Relaxed point defects in MgHfGe3O9 (R-3)

Each is one defect in a periodic cell, named by the atoms that it adds and removes. Nearby atoms may have rearranged, and its site needn't be the most stable one. Unless it was free, the lattice is the bulk crystal's, which may come from another functional.

One O vacancy (Ge24Hf8Mg8O71), relaxed in r2SCANh:
111
Lattice="9.756 0 0 -4.878 8.449 0 19.512 -11.2653 13.6265" pbc="T T T"
Ge 2.43 1.283 0.03
Ge 0.018 2.812 0.019
Ge 4.855 2.808 0.007
Ge 4.895 5.637 0.005
Ge -2.452 7.171 0.051
O 6.618 0.003 1.035
O 4.039 1.463 1.046
O 8.902 1.473 1.032
O 6.457 2.732 1.029
O -0.72 4.225 1.039
O 4.158 4.229 1.039
O 1.573 5.713 1.029
O -0.831 6.98 1.048
O 4.028 6.972 1.034
O 1.575 2.701 1.055
O 6.445 5.74 1.053
Hf 2.424 4.217 2.235
Hf 7.3 4.234 2.233
Hf 4.904 -0.001 2.253
Hf 9.593 0.001 2.335
O 12.906 -0.024 3.449
O 8.12 -2.735 3.503
O 13.002 -2.742 3.49
O 5.747 -1.457 3.52
O 10.599 -1.431 3.48
O 8.017 -0.019 3.507
O 5.693 1.487 3.514
O 10.559 1.459 3.48
O 3.294 2.774 3.494
O 8.169 2.766 3.499
O 5.611 4.2 3.498
O 10.489 4.197 3.499
Ge 9.74 -2.814 4.411
Ge 14.611 -2.823 4.418
Ge 12.181 1.404 4.402
Ge 7.285 1.438 4.453
Ge 12.183 -1.402 4.595
Ge 4.855 2.825 4.614
Ge 9.741 2.819 4.606
Ge 7.285 -1.433 4.655
O 9.113 -4.164 5.584
O 13.99 -4.173 5.58
O 11.225 -2.671 5.568
O 16.098 -2.697 5.607
O 8.883 -1.587 5.581
O 13.76 -1.589 5.57
O 6.681 0.055 5.594
O 11.559 0.053 5.568
O 8.791 1.54 5.58
O 13.666 1.539 5.574
O 6.435 2.64 5.603
O 11.318 2.62 5.57
Mg 12.186 -4.209 6.44
Mg 17.064 -4.241 6.447
Mg 9.753 0.003 6.447
Mg 14.619 0.001 6.445
Mg 9.754 -2.816 7.204
Mg 14.64 -2.819 7.208
Mg 7.314 1.408 7.224
Mg 12.193 1.407 7.198
O 13.062 -5.447 8.044
O 17.935 -5.447 8.045
O 10.715 -4.362 8.043
O 15.592 -4.368 8.045
O 12.826 -2.871 8.029
O 17.699 -2.87 8.044
O 10.624 -1.214 8.039
O 15.499 -1.212 8.046
O 8.275 -0.134 8.048
O 13.153 -0.132 8.04
O 10.383 1.356 8.048
O 15.257 1.356 8.052
Ge 14.638 -5.634 9.024
Ge 19.517 -5.631 9.024
Ge 12.204 -1.407 9.01
Ge 17.079 -1.408 9.022
Ge 12.204 -4.23 9.208
Ge 17.079 -4.224 9.217
Ge 9.767 0.001 9.221
Ge 14.636 0.002 9.22
O 13.89 -7.016 10.14
O 18.767 -7.013 10.141
O 16.207 -5.585 10.141
O 21.092 -5.594 10.136
O 13.816 -4.299 10.127
O 18.701 -4.301 10.122
O 11.477 -2.786 10.111
O 16.319 -2.789 10.12
O 13.766 -1.361 10.125
O 18.653 -1.362 10.123
O 11.382 -0.064 10.135
O 16.253 -0.073 10.14
Hf 21.961 -7.063 11.398
Hf 17.083 -7.018 11.398
Hf 14.636 -2.817 11.376
Hf 19.546 -2.817 11.365
O 17.849 -2.82 12.461
O 20.35 -9.802 12.613
O 25.252 -9.766 12.602
O 22.784 -8.556 12.639
O 17.946 -8.525 12.613
O 20.228 -7.046 12.613
O 25.105 -7.043 12.612
O 22.818 -5.554 12.613
O 17.899 -5.522 12.641
O 15.475 -4.277 12.612
O 20.38 -4.314 12.602
O 22.658 -2.82 12.596
Ge 26.828 -9.851 13.609
Ge 19.487 -5.624 13.62
Ge 21.949 -4.231 13.623
